Relaxed structures: ScAg2CoF7

In ScAg2CoF7, one Sc atom in 4 was replaced by Ca, Ti or Hf. All runs used one cell of 44 atoms, in which the atoms and the lattice relaxed.

ScAg2CoF7 (Imma), spin-polarized, not the ground state, relaxed in r2SCAN+rVV10 (doubtful: the run may have ended in a false, metastable or unconverged electronic or spin state):
{"group": "Imma", "cell": {"a": 7.391, "b": 10.546, "c": 7.742}, "sites": [["Ag", "4a", 0, 0, 0], ["Ag", "4d", 0.25, 0.25, 0.75], ["Co", "4c", 0.25, 0.25, 0.25], ["F", "4e", 0, 0.25, 0.1791], ["F", "8h", 0, 0.0948, 0.7297], ["F", "16j", 0.2019, 0.118, 0.4364], ["Sc", "4b", 0, 0, 0.5]]}

ScAg2CoF7 (Imma), spin-polarized, not the ground state, relaxed in HISS:
{"group": "Imma", "cell": {"a": 7.505, "b": 10.626, "c": 7.883}, "sites": [["Ag", "4a", 0, 0, 0], ["Ag", "4d", 0.25, 0.25, 0.75], ["Co", "4c", 0.25, 0.25, 0.25], ["F", "4e", 0, 0.25, 0.1653], ["F", "8h", 0, 0.0936, 0.726], ["F", "16j", 0.1965, 0.1173, 0.4315], ["Sc", "4b", 0, 0, 0.5]]}

Ca substituting for Sc in ScAg2CoF7 (Imma), 1 in 4, spin-polarized, not the ground state, relaxed in r2SCAN (doubtful: the cells may be in different spin or electronic states, so their differences needn't come from the stated change):
{"group": "P2/m", "cell": {"a": 7.735, "b": 7.483, "c": 10.689, "beta": 90.44}, "sites": [["Ag", "1a", 0, 0, 0], ["Ag", "1c", 0, 0, 0.5], ["Ag", "1e", 0.5, 0.5, 0], ["Ag", "1h", 0.5, 0.5, 0.5], ["Ag", "4o", 0.265, 0.2517, 0.249], ["Ca", "1d", 0.5, 0, 0], ["Co", "4o", 0.2533, 0.2522, 0.7485], ["F", "2m", 0.1828, 0, 0.7611], ["F", "2m", 0.25, 0, 0.1105], ["F", "2m", 0.2713, 0, 0.4057], ["F", "2n", 0.2212, 0.5, 0.1031], ["F", "2n", 0.2268, 0.5, 0.4063], ["F", "2n", 0.3262, 0.5, 0.7248], ["F", "4o", 0.0672, 0.2978, 0.6177], ["F", "4o", 0.0863, 0.3064, 0.8858], ["F", "4o", 0.4235, 0.1974, 0.613], ["F", "4o", 0.444, 0.2277, 0.8706], ["Sc", "1b", 0, 0.5, 0], ["Sc", "1f", 0, 0.5, 0.5], ["Sc", "1g", 0.5, 0, 0.5]]}

Ca substituting for Sc in ScAg2CoF7 (Imma), 1 in 4, spin-polarized, not the ground state, relaxed in HISS:
{"group": "P2/m", "cell": {"a": 7.834, "b": 7.509, "c": 10.765, "beta": 90.08}, "sites": [["Ag", "1a", 0, 0, 0], ["Ag", "1c", 0, 0, 0.5], ["Ag", "1e", 0.5, 0.5, 0], ["Ag", "1h", 0.5, 0.5, 0.5], ["Ag", "4o", 0.2691, 0.2504, 0.2468], ["Ca", "1d", 0.5, 0, 0], ["Co", "4o", 0.2525, 0.2519, 0.7486], ["F", "2m", 0.1852, 0, 0.7581], ["F", "2m", 0.2512, 0, 0.1085], ["F", "2m", 0.2758, 0, 0.4063], ["F", "2n", 0.2176, 0.5, 0.1015], ["F", "2n", 0.2238, 0.5, 0.4059], ["F", "2n", 0.3213, 0.5, 0.7298], ["F", "4o", 0.0741, 0.2997, 0.6148], ["F", "4o", 0.0881, 0.3077, 0.8866], ["F", "4o", 0.4212, 0.1963, 0.6121], ["F", "4o", 0.4405, 0.2252, 0.8704], ["Sc", "1b", 0, 0.5, 0], ["Sc", "1f", 0, 0.5, 0.5], ["Sc", "1g", 0.5, 0, 0.5]]}

Ti substituting for Sc in ScAg2CoF7 (Imma), 1 in 4, spin-polarized, not the ground state, relaxed in r2SCAN (doubtful: the cells may be in different spin or electronic states, so their differences needn't come from the stated change):
{"group": "P2/m", "cell": {"a": 7.781, "b": 7.448, "c": 10.517, "beta": 90.5}, "sites": [["Ag", "1a", 0, 0, 0], ["Ag", "1c", 0, 0, 0.5], ["Ag", "1e", 0.5, 0.5, 0], ["Ag", "1h", 0.5, 0.5, 0.5], ["Ag", "4o", 0.2506, 0.249, 0.2494], ["Co", "4o", 0.2538, 0.2495, 0.7522], ["F", "2m", 0.1642, 0, 0.7477], ["F", "2m", 0.2706, 0, 0.4052], ["F", "2m", 0.2763, 0, 0.0912], ["F", "2n", 0.227, 0.5, 0.098], ["F", "2n", 0.2287, 0.5, 0.4062], ["F", "2n", 0.3435, 0.5, 0.7606], ["F", "4o", 0.069, 0.3025, 0.6194], ["F", "4o", 0.0711, 0.3005, 0.8835], ["F", "4o", 0.4347, 0.1991, 0.619], ["F", "4o", 0.4436, 0.195, 0.8827], ["Sc", "1b", 0, 0.5, 0], ["Sc", "1f", 0, 0.5, 0.5], ["Sc", "1g", 0.5, 0, 0.5], ["Ti", "1d", 0.5, 0, 0]]}

Ti substituting for Sc in ScAg2CoF7 (Imma), 1 in 4, spin-polarized, not the ground state, relaxed in PBEsol:
{"group": "P2/m", "cell": {"a": 7.889, "b": 7.326, "c": 10.506, "beta": 90.19}, "sites": [["Ag", "1a", 0, 0, 0], ["Ag", "1c", 0, 0, 0.5], ["Ag", "1e", 0.5, 0.5, 0], ["Ag", "1h", 0.5, 0.5, 0.5], ["Ag", "4o", 0.2116, 0.2424, 0.2519], ["Co", "4o", 0.2515, 0.2495, 0.7518], ["F", "2m", 0.1599, 0, 0.7499], ["F", "2m", 0.2731, 0, 0.404], ["F", "2m", 0.2854, 0, 0.0875], ["F", "2n", 0.2266, 0.5, 0.4074], ["F", "2n", 0.2279, 0.5, 0.092], ["F", "2n", 0.3371, 0.5, 0.7736], ["F", "4o", 0.0615, 0.2963, 0.881], ["F", "4o", 0.0683, 0.3003, 0.6192], ["F", "4o", 0.4257, 0.1843, 0.8886], ["F", "4o", 0.4296, 0.2014, 0.6178], ["Sc", "1b", 0, 0.5, 0], ["Sc", "1f", 0, 0.5, 0.5], ["Sc", "1g", 0.5, 0, 0.5], ["Ti", "1d", 0.5, 0, 0]]}

Ti substituting for Sc in ScAg2CoF7 (Imma), 1 in 4, spin-polarized, not the ground state, relaxed in r2SCAN+rVV10 (doubtful: the cells may be in different spin or electronic states, so their differences needn't come from the stated change):
{"group": "P2/m", "cell": {"a": 7.726, "b": 7.417, "c": 10.466, "beta": 90.48}, "sites": [["Ag", "1a", 0, 0, 0], ["Ag", "1c", 0, 0, 0.5], ["Ag", "1e", 0.5, 0.5, 0], ["Ag", "1h", 0.5, 0.5, 0.5], ["Ag", "4o", 0.2509, 0.2488, 0.2493], ["Co", "4o", 0.2539, 0.2495, 0.7521], ["F", "2m", 0.1624, 0, 0.7476], ["F", "2m", 0.2697, 0, 0.4046], ["F", "2m", 0.2751, 0, 0.0906], ["F", "2n", 0.2279, 0.5, 0.0984], ["F", "2n", 0.2295, 0.5, 0.4057], ["F", "2n", 0.3455, 0.5, 0.7601], ["F", "4o", 0.0678, 0.3017, 0.6198], ["F", "4o", 0.0706, 0.2997, 0.8834], ["F", "4o", 0.4355, 0.1999, 0.6192], ["F", "4o", 0.4454, 0.1959, 0.882], ["Sc", "1b", 0, 0.5, 0], ["Sc", "1f", 0, 0.5, 0.5], ["Sc", "1g", 0.5, 0, 0.5], ["Ti", "1d", 0.5, 0, 0]]}
